Crystal record: Zr8C5N3 (R-3m)

The starting structure is a guess, made by putting other elements into another crystal's structure, and relaxing or resizing it with learned potentials.

Method
Structure relaxed by r2SCAN in our DFT code. Relaxed separately: PBEsol (our DFT code), the machine-learned potential PET-OMAD-S and rMS-RPBEl (VASP).

Computing times, on virtual CPUs of a shared AMD EPYC server
Method | k-points | One run
r2SCAN (our DFT code) | 6×6×6 | 68 s on 1 CPU
r2SCAN (VASP) | 6×6×6 | not given
PBEsol (our DFT code) | 6×6×6 | 44 s on 1 CPU
rMS-RPBEl (VASP) | 6×6×6 | not given
r2SCAN+SOC (our DFT code) | 6×6×6 | 89 s on 4 CPUs
HSE06 (our DFT code) | 6×6×6 | 79 s on 8 CPUs
PET-OMAD-S | n/a | under 1 s on 1 CPU
One run is the wall time to compute the 16-atom cell from scratch, at fixed geometry with those k-points, plus any analysis of its bands, orbitals and charges, which differs between methods.

The formation energy's elemental references include diamond-cubic C. rMS-RPBEl is a regularised meta-GGA “made simple”, meant for molecules on metals. The density of states is a broadened average over interpolated bands, and can be 20% or more from the value at the Fermi level itself.

Structure
The crystal is trigonal, R-3m (No. 166, hexagonal axes), with a = 6.599 Å, c = 16.167 Å. Its sites are C 3a (0, 0, 0), 3b (0, 0, 1/2), 9d (0, 1/2, 1/2); N 9e (0, 1/2, 0); Zr 6c (0, 0, 0.2488), 18h (0.1663, 0.3327, 0.0837).

Properties
Formation energy (eV/atom): r2SCAN gives −1.450, PBEsol gives −1.351, PET-OMAD-S gives −1.388, rMS-RPBEl gives −1.251
Bulk modulus (GPa): PBEsol gives 249, PET-OMAD-S gives 226
Density of states within 0.4 eV of E_F (states/eV per atom): r2SCAN gives 0.23, PBEsol gives 0.24, rMS-RPBEl gives 0.23
Shear modulus (GPa): PBEsol gives 181, PET-OMAD-S gives 154

Stability
At 0 K, PBEsol finds no imaginary vibration at the zone centre.